Relaxed structures from a DFT study of one Ag atom on free-standing monolayer 1H-WSe2 with one W vacancy

They can include metastable forms and reference structures, such as a clean host or a free molecule. Learned potentials proposed many of the starting structures, and made any amorphous part.

A slab (Se54W26), relaxed in r2SCAN+rVV10:
80
Lattice="14.8463 8.5715 0 -14.8463 8.5715 0 0 0 17" pbc="T T F"
Se 0 1.964 6.845
Se -8.224 4.748 6.832
Se 8.225 4.749 6.832
Se -4.933 4.752 6.832
Se -1.654 4.809 6.832
Se 1.654 4.81 6.831
Se 4.934 4.753 6.831
Se -13.142 7.588 6.84
Se -9.853 7.599 6.83
Se -6.583 7.606 6.831
Se -3.296 7.638 6.831
Se 0 7.646 6.832
Se 3.296 7.638 6.83
Se 6.584 7.607 6.831
Se 9.855 7.599 6.832
Se 13.147 7.59 6.847
Se -8.264 10.468 6.831
Se -4.967 10.47 6.831
Se -1.649 10.494 6.831
Se 1.649 10.494 6.831
Se 4.967 10.47 6.83
Se 8.265 10.468 6.832
Se -3.339 13.306 6.832
Se 3.339 13.305 6.83
Se -3.257 1.88 6.86
Se 3.258 1.881 6.857
Se -0.001 13.381 6.858
W -4.931 2.847 8.501
W 4.931 2.847 8.499
W -1.608 2.912 8.502
W 1.608 2.912 8.5
W -9.868 5.697 8.499
W -6.58 5.703 8.5
W -3.306 5.739 8.5
W 0 5.748 8.5
W 3.306 5.739 8.5
W 6.58 5.702 8.5
W 9.868 5.698 8.501
W -11.521 8.508 8.498
W 11.521 8.508 8.503
W -8.223 8.565 8.5
W -4.949 8.572 8.5
W -1.649 8.594 8.5
W 1.649 8.594 8.5
W 4.949 8.572 8.5
W 8.223 8.565 8.5
W -6.618 11.418 8.5
W -3.317 11.41 8.5
W 0 11.449 8.5
W 3.317 11.41 8.499
W 6.618 11.418 8.5
W -1.718 14.295 8.5
W 1.718 14.295 8.498
Se -3.258 1.881 10.144
Se 3.258 1.88 10.141
Se 0.001 13.382 10.141
Se 0 1.966 10.157
Se -8.225 4.749 10.168
Se 8.224 4.748 10.168
Se -4.934 4.753 10.169
Se -1.654 4.811 10.169
Se 1.654 4.81 10.169
Se 4.933 4.752 10.168
Se -13.147 7.59 10.152
Se -9.855 7.599 10.168
Se -6.584 7.607 10.169
Se -3.296 7.638 10.17
Se 0 7.647 10.168
Se 3.296 7.638 10.169
Se 6.583 7.606 10.169
Se 9.853 7.599 10.17
Se 13.143 7.589 10.159
Se -8.264 10.468 10.168
Se -4.967 10.47 10.169
Se -1.649 10.495 10.169
Se 1.649 10.495 10.168
Se 4.967 10.47 10.169
Se 8.264 10.468 10.169
Se -3.339 13.306 10.169
Se 3.338 13.306 10.168

A slab (Se54W26), relaxed in r2SCAN+rVV10:
80
Lattice="14.8463 8.5715 0 -14.8463 8.5715 0 0 0 17" pbc="T T F"
Se 13.052 7.542 6.663
Se 0.008 13.359 6.749
Se -8.218 4.75 6.809
Se 4.917 4.741 6.833
Se 8.204 4.743 6.8
Se -4.929 4.754 6.822
Se -9.866 7.609 6.812
Se -6.587 7.607 6.815
Se -3.296 7.623 6.817
Se -0.001 7.62 6.826
Se 3.289 7.618 6.82
Se 6.574 7.602 6.808
Se 9.84 7.605 6.776
Se -8.284 10.471 6.824
Se -4.978 10.461 6.801
Se -1.658 10.476 6.787
Se 1.656 10.476 6.792
Se 4.968 10.461 6.803
Se 8.266 10.474 6.807
Se -3.374 13.28 6.753
Se 3.368 13.287 6.775
Se 1.721 16.144 6.788
Se -3.245 1.902 6.851
Se 3.223 1.883 6.907
Se -1.642 4.78 6.859
Se 1.634 4.758 6.875
Se -0.015 1.791 7.048
W 9.867 5.7 8.442
W 11.508 8.517 8.443
W -0.003 11.452 8.432
W -1.722 14.303 8.352
W 1.726 14.289 8.394
W 4.927 2.847 8.516
W -9.871 5.698 8.469
W -6.581 5.704 8.485
W -3.308 5.735 8.5
W -0.004 5.744 8.526
W 3.301 5.734 8.506
W 6.576 5.702 8.483
W -11.508 8.506 8.518
W -8.227 8.565 8.485
W -4.949 8.572 8.48
W -1.651 8.593 8.478
W 1.646 8.592 8.481
W 4.945 8.569 8.479
W 8.223 8.566 8.467
W -6.619 11.419 8.476
W -3.318 11.415 8.454
W 3.314 11.412 8.464
W 6.614 11.417 8.474
W 9.91 11.42 8.488
W -1.619 2.908 8.556
W 1.6 2.902 8.603
Se 13.255 7.677 9.948
Se -0.011 13.417 10.028
Se -13.178 7.62 10.071
Se 6.589 7.611 10.145
Se 9.866 7.594 10.119
Se 11.565 10.433 10.142
Se -4.956 10.482 10.139
Se -1.644 10.516 10.123
Se 1.634 10.513 10.127
Se 4.957 10.475 10.141
Se 8.254 10.462 10.145
Se -6.606 13.327 10.135
Se -3.304 13.343 10.089
Se 3.311 13.323 10.12
Se 6.613 13.317 10.143
Se -4.943 4.751 10.161
Se -1.668 4.827 10.198
Se 1.66 4.843 10.209
Se 4.942 4.761 10.17
Se -9.839 7.583 10.159
Se -6.582 7.609 10.152
Se -3.298 7.649 10.155
Se -0.005 7.668 10.162
Se 3.295 7.651 10.158
Se -11.565 10.444 10.191
Se -8.249 10.466 10.16
Se -0.007 2.088 10.337

A slab (Se54W26), relaxed in r2SCAN+rVV10:
80
Lattice="14.8463 8.5715 0 -14.8463 8.5715 0 0 0 17" pbc="T T F"
Se -13.089 7.558 6.699
Se 13.072 7.552 6.677
Se -3.377 13.28 6.73
Se 3.372 13.282 6.734
Se 0 13.357 6.714
Se -3.237 1.896 6.849
Se -8.213 4.747 6.777
Se -4.925 4.748 6.801
Se 4.919 4.746 6.803
Se 8.207 4.746 6.776
Se -1.64 4.768 6.843
Se 1.634 4.763 6.846
Se -9.855 7.608 6.768
Se -6.584 7.605 6.785
Se -3.295 7.619 6.792
Se -0.002 7.618 6.801
Se 3.289 7.618 6.792
Se 6.577 7.604 6.784
Se 9.848 7.607 6.762
Se -8.279 10.473 6.79
Se -4.977 10.46 6.774
Se -1.66 10.474 6.76
Se 1.655 10.474 6.761
Se 4.971 10.46 6.774
Se 8.272 10.473 6.787
Se 3.228 1.893 6.859
Se -0.006 1.78 7.035
W -1.727 14.298 8.331
W 1.724 14.296 8.34
W -9.871 5.699 8.428
W 9.867 5.699 8.423
W 11.504 8.514 8.446
W 8.222 8.566 8.447
W -6.619 11.418 8.448
W -3.318 11.414 8.429
W 3.313 11.414 8.431
W 6.614 11.417 8.447
W -0.003 11.452 8.4
W -4.934 2.848 8.474
W 4.928 2.847 8.479
W -6.581 5.703 8.457
W -3.306 5.734 8.478
W -0.003 5.743 8.503
W 3.301 5.734 8.478
W 6.576 5.703 8.457
W -11.509 8.511 8.457
W -8.227 8.566 8.45
W -4.949 8.571 8.453
W -1.651 8.592 8.452
W 1.646 8.592 8.453
W 4.944 8.57 8.452
W -1.613 2.904 8.554
W 1.604 2.902 8.564
Se -13.218 7.647 9.981
Se 13.228 7.661 9.957
Se -0.004 13.421 9.991
Se -4.946 4.756 10.139
Se 4.941 4.757 10.14
Se -9.853 7.587 10.114
Se -6.587 7.61 10.123
Se 6.584 7.611 10.121
Se 9.853 7.589 10.107
Se -3.298 7.651 10.13
Se -0.003 7.669 10.136
Se 3.294 7.651 10.13
Se -11.565 10.438 10.147
Se 11.561 10.437 10.139
Se -8.253 10.465 10.127
Se -4.957 10.48 10.112
Se -1.641 10.517 10.095
Se 1.635 10.516 10.096
Se 4.953 10.478 10.112
Se 8.249 10.464 10.124
Se -6.61 13.323 10.11
Se -3.305 13.338 10.07
Se 3.304 13.334 10.076
Se 6.607 13.321 10.112
Se -1.667 4.834 10.179
Se 1.663 4.837 10.181
Se -0.002 2.095 10.323

A slab (Se54W26), relaxed in r2SCAN+rVV10:
80
Lattice="14.8463 8.5715 0 -14.8463 8.5715 0 0 0 17" pbc="T T F"
Se 13.043 7.538 6.662
Se 8.203 4.741 6.816
Se -8.222 4.752 6.829
Se -4.932 4.758 6.836
Se -9.872 7.61 6.841
Se -6.59 7.609 6.834
Se -3.297 7.626 6.834
Se -0.001 7.623 6.843
Se 3.289 7.618 6.837
Se 6.573 7.601 6.823
Se 9.837 7.603 6.787
Se -8.287 10.47 6.845
Se -4.979 10.461 6.819
Se -1.657 10.478 6.805
Se 1.656 10.477 6.813
Se 4.966 10.462 6.821
Se 8.263 10.474 6.82
Se -3.371 13.28 6.768
Se 3.365 13.291 6.803
Se 0.012 13.361 6.774
Se 1.697 16.155 6.848
Se -3.251 1.905 6.853
Se 3.22 1.877 6.937
Se 4.916 4.737 6.852
Se -1.644 4.789 6.869
Se 1.634 4.756 6.891
Se -0.021 1.802 7.052
W 11.511 8.519 8.444
W -1.719 14.305 8.369
W 1.727 14.285 8.431
W 4.926 2.846 8.539
W -6.581 5.704 8.503
W -3.308 5.736 8.515
W -0.004 5.744 8.54
W 3.3 5.734 8.523
W 6.576 5.702 8.499
W 9.868 5.7 8.455
W -8.226 8.565 8.507
W -4.949 8.573 8.498
W -1.651 8.594 8.495
W 1.646 8.591 8.499
W 4.945 8.569 8.496
W 8.223 8.566 8.48
W -6.619 11.419 8.494
W -3.317 11.416 8.471
W 3.314 11.411 8.486
W 6.615 11.416 8.491
W 9.91 11.42 8.498
W -0.003 11.452 8.454
W 4.976 14.268 8.496
W -1.623 2.911 8.555
W 1.597 2.904 8.625
W -11.509 8.502 8.557
Se 13.269 7.685 9.948
Se -13.151 7.599 10.133
Se 9.873 7.597 10.128
Se 11.568 10.432 10.145
Se -1.646 10.515 10.142
Se 1.634 10.511 10.148
Se -3.303 13.346 10.104
Se 3.317 13.316 10.149
Se -0.016 13.415 10.054
Se -4.942 4.748 10.175
Se -1.668 4.821 10.209
Se 1.658 4.847 10.226
Se 4.942 4.764 10.188
Se 8.242 4.757 10.151
Se -9.831 7.581 10.188
Se -6.58 7.608 10.172
Se -3.298 7.648 10.171
Se 6.591 7.611 10.16
Se -0.006 7.666 10.178
Se 3.295 7.65 10.175
Se -11.566 10.448 10.218
Se -8.248 10.467 10.18
Se -4.955 10.483 10.157
Se 4.96 10.472 10.159
Se 8.258 10.461 10.158
Se 6.617 13.313 10.164
Se -0.008 2.079 10.338

A slab (Se54W26), relaxed in r2SCAN+rVV10:
80
Lattice="14.8463 8.5715 0 -14.8463 8.5715 0 0 0 17" pbc="T T F"
Se 0.001 2.098 6.673
Se -1.665 4.844 6.811
Se 1.665 4.836 6.816
Se 11.563 10.444 6.839
Se -8.241 4.758 6.882
Se -4.944 4.763 6.851
Se 4.942 4.759 6.854
Se 8.234 4.753 6.878
Se -9.86 7.596 6.89
Se -6.588 7.615 6.872
Se 6.582 7.615 6.868
Se 9.845 7.59 6.871
Se -3.297 7.655 6.861
Se 0 7.673 6.856
Se 3.295 7.655 6.862
Se -11.565 10.441 6.861
Se -8.254 10.468 6.869
Se -4.958 10.482 6.879
Se -1.638 10.52 6.894
Se 1.639 10.521 6.896
Se 4.954 10.486 6.88
Se 8.248 10.47 6.863
Se -3.309 13.335 6.91
Se 3.302 13.345 6.924
Se 13.202 7.643 6.991
Se -13.241 7.672 7.045
Se 0.003 13.425 6.997
W -1.605 2.906 8.423
W 1.613 2.909 8.447
W -4.931 2.852 8.51
W 4.932 2.853 8.522
W -6.579 5.707 8.535
W -3.304 5.739 8.513
W 0 5.748 8.49
W 3.304 5.739 8.515
W 6.578 5.708 8.534
W 11.505 8.513 8.524
W -8.226 8.571 8.547
W -4.947 8.575 8.539
W -1.649 8.597 8.538
W 1.647 8.598 8.54
W 4.946 8.576 8.538
W 8.224 8.57 8.539
W -6.617 11.422 8.544
W 6.616 11.423 8.544
W -9.87 5.704 8.571
W 9.868 5.703 8.559
W -11.509 8.52 8.555
W -3.317 11.418 8.559
W 3.315 11.419 8.563
W 0 11.457 8.59
W -1.729 14.297 8.644
W 1.722 14.305 8.663
Se 0.007 1.789 9.962
Se -3.229 1.894 10.125
Se -1.637 4.766 10.145
Se 3.237 1.903 10.151
Se -8.209 4.749 10.217
Se -4.921 4.748 10.188
Se 1.638 4.777 10.152
Se 4.924 4.755 10.192
Se 8.211 4.753 10.212
Se -9.849 7.611 10.234
Se -6.579 7.608 10.209
Se -3.292 7.623 10.199
Se -0.001 7.624 10.191
Se 3.292 7.626 10.2
Se 6.581 7.61 10.205
Se 9.855 7.613 10.218
Se -8.273 10.478 10.207
Se -4.973 10.465 10.217
Se -1.659 10.48 10.229
Se 1.656 10.48 10.231
Se 4.974 10.465 10.217
Se 8.278 10.477 10.199
Se -13.07 7.554 10.327
Se 13.094 7.566 10.275
Se -3.375 13.287 10.253
Se 3.373 13.285 10.262
Se -0.005 13.362 10.276

A slab (Se54W26), relaxed in r2SCAN+rVV10:
80
Lattice="14.8463 8.5715 0 -14.8463 8.5715 0 0 0 17" pbc="T T F"
Se 13.018 7.518 6.681
Se 9.813 7.59 6.826
Se -3.368 13.278 6.826
Se -3.271 1.905 6.862
Se 4.907 4.726 6.909
Se 8.192 4.732 6.869
Se -4.95 4.76 6.879
Se -1.658 4.811 6.894
Se 1.631 4.76 6.931
Se -9.911 7.607 6.931
Se -6.611 7.606 6.893
Se -3.312 7.629 6.883
Se -0.008 7.628 6.893
Se 3.28 7.618 6.893
Se 6.56 7.595 6.875
Se -8.302 10.461 6.909
Se -4.991 10.458 6.875
Se -1.661 10.479 6.865
Se 1.646 10.48 6.879
Se 4.95 10.464 6.883
Se 8.242 10.468 6.866
Se 3.335 13.305 6.894
Se 6.6 13.325 6.894
Se 0.012 13.361 6.863
Se -0.031 1.857 7.036
Se 3.21 1.855 7.013
Se 1.59 16.19 7.037
W 11.515 8.508 8.446
W -1.722 14.292 8.447
W 9.859 5.694 8.503
W -1.663 8.589 8.548
W 8.215 8.56 8.528
W -3.328 11.409 8.527
W -0.013 11.443 8.529
W 6.605 11.412 8.548
W 9.901 11.413 8.528
W 4.915 2.84 8.604
W -1.632 2.917 8.553
W -6.593 5.699 8.557
W -3.319 5.732 8.556
W -0.014 5.742 8.578
W 3.291 5.731 8.574
W 6.568 5.697 8.553
W -8.24 8.559 8.574
W -4.962 8.568 8.552
W 1.637 8.587 8.557
W 4.938 8.565 8.553
W -6.63 11.414 8.553
W 3.303 11.406 8.557
W 1.707 14.274 8.554
W 4.963 14.263 8.579
W 1.589 2.912 8.669
W -11.532 8.495 8.67
Se 13.294 7.677 9.968
Se -4.945 4.734 10.216
Se -1.676 4.803 10.239
Se 4.933 4.764 10.244
Se 8.235 4.757 10.205
Se -6.585 7.6 10.23
Se -3.309 7.637 10.22
Se 3.287 7.643 10.231
Se 6.589 7.607 10.213
Se 9.888 7.601 10.161
Se -0.019 7.654 10.228
Se 11.577 10.419 10.151
Se -8.256 10.465 10.244
Se -4.966 10.477 10.213
Se -1.663 10.501 10.203
Se 1.625 10.496 10.217
Se 4.957 10.462 10.221
Se 8.261 10.455 10.204
Se -3.322 13.337 10.161
Se 3.319 13.294 10.24
Se 6.618 13.303 10.228
Se -0.037 13.39 10.151
Se 3.265 1.888 10.291
Se -0.016 2.034 10.318
Se 1.644 4.848 10.272
Se -9.828 7.575 10.273
Se 1.751 16.117 10.319

A slab (Se54W26), relaxed in r2SCAN+rVV10:
80
Lattice="14.8463 8.5715 0 -14.8463 8.5715 0 0 0 17" pbc="T T F"
Se 13.085 7.558 6.734
Se 3.361 13.275 6.741
Se -0.018 13.353 6.729
Se 1.768 16.114 6.671
Se 3.226 1.894 6.849
Se -4.934 4.738 6.816
Se 4.912 4.746 6.81
Se 8.199 4.743 6.791
Se -9.86 7.601 6.768
Se -6.591 7.598 6.794
Se -3.304 7.614 6.805
Se -0.013 7.615 6.812
Se 3.28 7.617 6.804
Se 6.569 7.601 6.799
Se 9.843 7.603 6.787
Se -8.285 10.468 6.795
Se -4.985 10.455 6.787
Se -1.671 10.47 6.775
Se 1.644 10.471 6.773
Se 4.962 10.455 6.786
Se 8.266 10.467 6.805
Se -3.387 13.278 6.752
Se 6.626 13.311 6.787
Se -3.241 1.884 6.88
Se -1.649 4.756 6.859
Se 1.626 4.769 6.85
Se -0.004 1.779 7.042
W 1.71 14.296 8.34
W 9.855 5.693 8.446
W -11.521 8.511 8.444
W -3.33 11.407 8.446
W -0.012 11.447 8.415
W 3.303 11.41 8.441
W -1.742 14.287 8.362
W 4.964 14.266 8.432
W 4.92 2.843 8.48
W -6.591 5.697 8.468
W -3.316 5.729 8.49
W -0.012 5.739 8.513
W 3.292 5.73 8.488
W 6.565 5.698 8.47
W 11.493 8.504 8.483
W -8.238 8.561 8.456
W -4.96 8.565 8.464
W -1.661 8.587 8.466
W 1.635 8.588 8.464
W 4.934 8.567 8.465
W 8.211 8.56 8.466
W -6.63 11.412 8.459
W 6.604 11.413 8.46
W 9.903 11.414 8.495
W -1.617 2.897 8.582
W 1.601 2.9 8.554
Se 13.186 7.631 10.018
Se -13.256 7.665 9.953
Se -0.009 13.415 10.007
Se 4.929 4.749 10.149
Se -9.874 7.587 10.112
Se -6.602 7.606 10.132
Se -3.309 7.646 10.142
Se 3.283 7.645 10.141
Se 6.57 7.605 10.136
Se 9.832 7.581 10.133
Se -0.012 7.663 10.148
Se -11.578 10.431 10.14
Se -8.267 10.458 10.133
Se -4.971 10.471 10.125
Se -1.65 10.51 10.11
Se 1.627 10.512 10.108
Se 4.941 10.476 10.124
Se 8.236 10.46 10.141
Se -6.626 13.314 10.126
Se -3.323 13.324 10.096
Se 3.289 13.337 10.079
Se 6.593 13.32 10.122
Se -4.956 4.754 10.153
Se -1.677 4.835 10.193
Se 1.652 4.825 10.187
Se 11.55 10.435 10.166
Se -0.011 2.088 10.33

A slab (Se54W26), relaxed in r2SCAN+rVV10:
80
Lattice="14.8463 8.5715 0 -14.8463 8.5715 0 0 0 17" pbc="T T F"
Se 1.801 16.097 6.679
Se -9.842 7.597 6.824
Se 3.344 13.283 6.822
Se 3.246 1.91 6.864
Se -4.933 4.732 6.906
Se -1.656 4.763 6.93
Se 1.632 4.814 6.894
Se 4.923 4.766 6.878
Se 8.218 4.759 6.89
Se -6.586 7.6 6.872
Se -3.306 7.623 6.89
Se -0.017 7.632 6.891
Se 3.285 7.634 6.882
Se 6.583 7.612 6.891
Se 9.88 7.613 6.926
Se -8.269 10.475 6.863
Se -4.976 10.469 6.879
Se -1.672 10.484 6.875
Se 1.635 10.484 6.862
Se 4.964 10.463 6.873
Se 8.275 10.467 6.906
Se -3.364 13.309 6.888
Se 6.628 13.309 6.866
Se -0.039 13.367 6.856
Se 0.009 1.854 7.04
Se 11.61 10.433 7.009
Se -1.63 16.193 7.022
W 1.697 14.302 8.437
W 4.919 2.848 8.528
W -6.594 5.703 8.549
W -11.539 8.516 8.45
W -8.241 8.566 8.524
W -4.963 8.57 8.549
W 1.636 8.595 8.546
W -6.631 11.417 8.545
W -0.013 11.45 8.523
W 3.301 11.415 8.525
W 6.604 11.42 8.55
W -1.737 14.281 8.546
W 4.961 14.272 8.5
W 1.608 2.92 8.555
W -3.316 5.736 8.572
W -0.012 5.746 8.578
W 3.293 5.737 8.556
W 6.566 5.704 8.555
W 9.856 5.697 8.574
W -1.663 8.592 8.554
W 4.935 8.574 8.551
W 8.213 8.565 8.572
W -3.329 11.411 8.552
W 9.905 11.417 8.601
W -1.614 2.915 8.668
W 11.503 8.5 8.662
Se -13.315 7.687 9.968
Se 0.011 13.4 10.143
Se 4.92 4.741 10.216
Se 8.203 4.737 10.225
Se -4.959 4.77 10.241
Se 1.649 4.807 10.239
Se -9.91 7.606 10.159
Se -6.614 7.613 10.21
Se -3.313 7.649 10.227
Se 3.282 7.643 10.219
Se 6.559 7.606 10.228
Se -0.008 7.66 10.226
Se -11.599 10.426 10.154
Se -8.285 10.461 10.201
Se -4.983 10.468 10.217
Se -1.651 10.503 10.212
Se 1.636 10.508 10.2
Se 4.939 10.483 10.211
Se 8.229 10.471 10.241
Se -3.346 13.299 10.234
Se 3.293 13.345 10.156
Se 6.585 13.334 10.202
Se -0.011 2.04 10.321
Se -1.671 4.852 10.27
Se 9.801 7.58 10.268
Se 13.072 7.552 10.306
Se 11.554 10.463 10.286

A slab (Se54W26), relaxed in r2SCAN+rVV10:
80
Lattice="14.8463 8.5715 0 -14.8463 8.5715 0 0 0 17" pbc="T T F"
Se -1.654 4.838 6.63
Se -3.303 7.645 6.65
Se 3.295 7.636 6.65
Se 6.572 7.605 6.649
Se 9.828 7.58 6.63
Se 0.012 2.01 6.675
Se 4.918 4.716 6.663
Se -4.946 4.752 6.663
Se 1.656 4.796 6.652
Se -9.946 7.579 6.734
Se -6.613 7.601 6.676
Se 0.007 7.658 6.653
Se -8.28 10.438 6.673
Se 11.61 10.437 6.688
Se -4.968 10.466 6.65
Se -1.628 10.521 6.664
Se 1.664 10.518 6.673
Se 4.955 10.493 6.675
Se 8.256 10.475 6.663
Se -6.631 13.303 6.653
Se -3.329 13.306 6.652
Se 6.578 13.342 6.719
Se 3.306 13.391 6.734
Se -1.737 16.121 6.673
Se -11.627 10.343 6.771
Se 0.073 13.463 6.77
W -1.593 2.969 8.308
W -6.578 5.704 8.348
W -3.303 5.74 8.318
W 3.294 5.738 8.322
W 6.569 5.695 8.314
W -0.001 5.752 8.318
W 11.476 8.462 8.308
W -4.954 8.573 8.322
W -1.651 8.602 8.315
W 1.659 8.599 8.324
W 4.942 8.571 8.322
W 8.221 8.557 8.317
W -9.916 11.388 8.346
W -6.62 11.402 8.324
W -3.325 11.417 8.323
W 6.615 11.411 8.348
W 9.922 11.412 8.32
W 0.023 11.46 8.347
W -4.984 14.263 8.317
Se 0.842 16.653 8.3
W 1.649 2.949 8.368
W -8.245 8.552 8.363
W 3.315 11.431 8.363
W -1.732 14.236 8.366
W 4.941 14.287 8.428
W -11.48 8.432 8.505
W 1.801 14.293 8.505
Se 11.62 10.431 9.933
Se 3.267 1.908 10.034
Se -0.001 2.019 9.979
Se -4.917 4.741 9.995
Se 4.931 4.748 9.988
Se 8.214 4.742 9.981
Se -1.652 4.833 9.999
Se 1.651 4.845 10.014
Se -6.566 7.609 10.009
Se -3.294 7.642 9.983
Se 3.297 7.635 9.992
Se 6.579 7.598 9.982
Se 9.832 7.581 9.998
Se 13.096 7.56 9.976
Se -0.002 7.655 9.981
Se 4.971 10.448 10.009
Se -8.255 10.472 10.011
Se -4.966 10.466 9.993
Se -1.649 10.494 9.988
Se 1.647 10.48 10.011
Se 8.28 10.455 9.994
Se -3.372 13.287 10.014
Se 6.644 13.304 10.032
Se -0.022 13.356 10.033
Se -9.799 7.612 10.132
Se 3.352 13.246 10.131
Se 1.849 16.072 10.37

A slab (Se54W26), relaxed in r2SCAN+rVV10:
80
Lattice="14.8463 8.5715 0 -14.8463 8.5715 0 0 0 17" pbc="T T F"
Se 13.026 7.519 6.669
Se -3.272 1.905 6.829
Se 9.812 7.587 6.804
Se -1.657 10.482 6.849
Se 8.242 10.469 6.844
Se -3.361 13.281 6.811
Se 4.911 4.727 6.888
Se 8.195 4.731 6.85
Se -4.95 4.763 6.856
Se -1.659 4.822 6.862
Se 1.637 4.769 6.9
Se -9.914 7.608 6.92
Se -6.611 7.608 6.874
Se -3.31 7.634 6.861
Se -0.005 7.635 6.871
Se 3.283 7.622 6.873
Se 6.561 7.596 6.855
Se -8.299 10.46 6.89
Se -4.988 10.46 6.857
Se 1.647 10.484 6.864
Se 4.95 10.468 6.866
Se 3.329 13.312 6.887
Se 6.598 13.327 6.876
Se 0.015 13.365 6.859
Se -0.025 1.895 6.972
Se -11.63 10.424 6.99
Se 1.572 16.202 7.046
W 11.52 8.505 8.415
W -1.72 14.288 8.444
W -1.627 2.921 8.51
W -6.591 5.699 8.537
W -3.317 5.734 8.531
W 6.57 5.698 8.532
W 9.862 5.694 8.485
W -4.961 8.569 8.533
W -1.661 8.59 8.528
W 1.64 8.589 8.538
W 4.94 8.566 8.533
W 8.218 8.56 8.507
W -6.629 11.414 8.534
W -3.325 11.409 8.51
W -0.011 11.442 8.518
W 3.304 11.407 8.542
W 6.608 11.413 8.529
W 9.905 11.413 8.501
W 4.918 2.84 8.583
W 1.594 2.918 8.632
W -0.012 5.743 8.55
W 3.293 5.733 8.552
W -8.239 8.56 8.558
W 1.706 14.276 8.556
W 4.965 14.264 8.567
W -11.535 8.496 8.658
Se -1.553 16.239 9.958
Se 9.895 7.604 10.138
Se 11.587 10.419 10.115
Se -3.326 13.332 10.148
Se -0.037 13.384 10.15
Se -4.94 4.732 10.192
Se -1.671 4.797 10.208
Se 1.644 4.846 10.244
Se 4.934 4.766 10.223
Se 8.237 4.758 10.186
Se -6.582 7.6 10.212
Se -3.307 7.635 10.199
Se 3.29 7.643 10.21
Se 6.592 7.608 10.193
Se -0.017 7.652 10.206
Se -8.255 10.466 10.226
Se -4.965 10.476 10.195
Se -1.663 10.498 10.188
Se 1.629 10.493 10.202
Se 4.962 10.462 10.203
Se 8.268 10.457 10.181
Se 3.325 13.29 10.23
Se 6.623 13.303 10.211
Se 3.264 1.893 10.268
Se -0.01 2.008 10.255
Se -9.826 7.577 10.258
Se 1.768 16.106 10.331

A slab (Se54W26), relaxed in r2SCAN+rVV10:
80
Lattice="14.8463 8.5715 0 -14.8463 8.5715 0 0 0 17" pbc="T T F"
Se -8.227 4.757 6.833
Se -4.94 4.771 6.838
Se -1.646 4.782 6.788
Se 1.638 4.782 6.789
Se 4.932 4.771 6.838
Se 8.219 4.757 6.833
Se -9.826 7.603 6.82
Se -6.573 7.618 6.825
Se -3.29 7.632 6.831
Se 3.282 7.632 6.831
Se 6.565 7.618 6.825
Se 9.818 7.603 6.82
Se -11.522 10.464 6.827
Se -8.24 10.479 6.831
Se -4.953 10.474 6.832
Se -1.644 10.505 6.832
Se 1.636 10.506 6.832
Se 4.945 10.474 6.832
Se 8.232 10.479 6.831
Se 11.515 10.463 6.828
Se -3.353 13.315 6.821
Se 3.345 13.316 6.821
Se -13.098 7.614 6.867
Se -0.004 7.625 6.854
Se 13.09 7.614 6.867
Se -0.004 13.427 6.872
Se -0.004 1.612 7.284
W -1.774 2.973 8.5
W 1.766 2.972 8.5
W -9.867 5.707 8.5
W -6.583 5.722 8.5
W -3.276 5.725 8.5
W -0.004 5.681 8.5
W 3.269 5.725 8.5
W 6.576 5.722 8.5
W 9.859 5.707 8.5
W -11.437 8.555 8.5
W -8.206 8.57 8.5
W -4.94 8.572 8.5
W -1.658 8.598 8.5
W 1.65 8.598 8.5
W 4.932 8.572 8.5
W 8.199 8.57 8.5
W 11.429 8.554 8.5
W -9.89 11.43 8.5
W -6.603 11.426 8.5
W -3.31 11.425 8.5
W 3.302 11.426 8.5
W 6.595 11.426 8.5
W 9.882 11.43 8.5
W -0.004 11.47 8.5
W -1.765 14.308 8.5
W 1.757 14.309 8.5
Se -0.004 1.612 9.716
Se -13.099 7.614 10.133
Se -0.004 7.625 10.146
Se 13.09 7.614 10.133
Se -0.004 13.427 10.127
Se -8.227 4.757 10.167
Se -4.94 4.771 10.162
Se -1.646 4.782 10.211
Se 1.638 4.782 10.211
Se 4.932 4.771 10.162
Se 8.219 4.757 10.167
Se -9.826 7.603 10.18
Se -6.573 7.618 10.174
Se -3.29 7.632 10.169
Se 3.282 7.632 10.169
Se 6.565 7.618 10.174
Se 9.818 7.603 10.18
Se -11.522 10.464 10.173
Se -8.24 10.479 10.169
Se -4.953 10.474 10.168
Se -1.644 10.506 10.168
Se 1.636 10.506 10.168
Se 4.945 10.474 10.168
Se 8.232 10.479 10.169
Se 11.515 10.463 10.172
Se -3.353 13.315 10.178
Se 3.345 13.316 10.178
